Relaxed structures: Fm-3m KCl(100) on I-42m Cu2CdSnTe4(001)

2 cells of KCl(100) on 1 of Cu2CdSnTe4(001), with [010] along [100]; the film is strained by −0.4% and −0.4% in the plane and +0.4% along its normal. The learned potential PET-MAD placed the film on the substrate, for up to three pairs of terminations. DFT then relaxed up to 6 Å on each side of the interface, with the rest of the substrate held and the rest of the film rigid, and the same atoms of each slab alone.

The interface (4 Cd, 12 Cl, 8 Cu, 12 K, 4 Sn and 16 Te atoms), relaxed in r2SCAN+rVV10:
56
Lattice="6.2137 0 0 0 6.2137 0 0 0 56" pbc="T T F"
Cu 3.115 0.028 7.567
Te 4.884 1.679 7.56
Te 1.371 4.562 7.561
Cd 3.104 3.095 9.268
Sn 6.209 6.207 9.34
Te 1.55 1.54 11.077
Te 4.655 4.668 11.076
Cu 3.107 0 12.404
Cu 0 3.107 12.404
Te 4.648 1.566 13.737
Te 1.566 4.648 13.737
Cd 0 0 15.491
Sn 3.107 3.107 15.491
Te 1.566 1.566 17.245
Te 4.648 4.648 17.245
Cu 3.107 0 18.579
Cu 0 3.107 18.579
Te 4.673 1.541 19.913
Te 1.541 4.673 19.913
Sn 0 0 21.666
Cd 3.107 3.107 21.666
Te 1.541 1.541 23.42
Te 4.673 4.673 23.42
Cu 3.107 0 24.754
Cu 0 3.107 24.754
Te 4.666 1.553 26.083
Te 1.547 4.659 26.081
Sn 3.098 3.098 27.791
Cd 6.205 6.203 27.882
Te 1.713 1.474 29.582
Te 4.499 4.708 29.581
Cu 6.185 3.06 30.366
K 3.015 3.015 32.723
Cl 6.118 2.997 32.773
K 6.101 6.108 32.785
Cl 2.99 6.116 32.98
Cl 3.012 3.001 35.917
K 6.119 2.992 35.943
Cl 6.111 6.099 35.93
K 3.005 6.109 35.977
K 3.013 2.99 39.063
Cl 6.119 2.99 39.063
Cl 3.013 6.096 39.063
K 6.119 6.096 39.063
Cl 3.013 2.99 42.195
K 6.119 2.99 42.195
K 3.013 6.096 42.195
Cl 6.119 6.096 42.195
K 3.022 2.996 45.322
Cl 6.126 2.995 45.323
Cl 3.019 6.102 45.323
K 6.129 6.103 45.322
Cl 3.016 2.994 48.444
K 6.123 2.994 48.417
K 3.016 6.101 48.417
Cl 6.122 6.101 48.444

The strained slab of Fm-3m KCl(100) alone (12 Cl and 12 K atoms), relaxed in r2SCAN+rVV10:
24
Lattice="6.2137 0 0 0 6.2137 0 0 0 28.8" pbc="T T F"
K 3.01 3.003 6.617
Cl 6.117 3.007 6.589
Cl 3.007 6.112 6.593
K 6.112 6.112 6.612
Cl 3.027 2.983 9.709
K 6.135 2.987 9.697
K 3.017 6.092 9.706
Cl 6.129 6.092 9.707
K 3.016 2.984 12.831
Cl 6.123 2.984 12.831
Cl 3.016 6.091 12.831
K 6.123 6.091 12.831
Cl 3.016 2.984 15.962
K 6.123 2.984 15.962
K 3.016 6.091 15.962
Cl 6.123 6.091 15.962
K 3.025 2.99 19.089
Cl 6.129 2.989 19.09
Cl 3.022 6.096 19.09
K 6.132 6.097 19.089
Cl 3.019 2.988 22.211
K 6.126 2.988 22.185
K 3.02 6.095 22.185
Cl 6.126 6.095 22.211
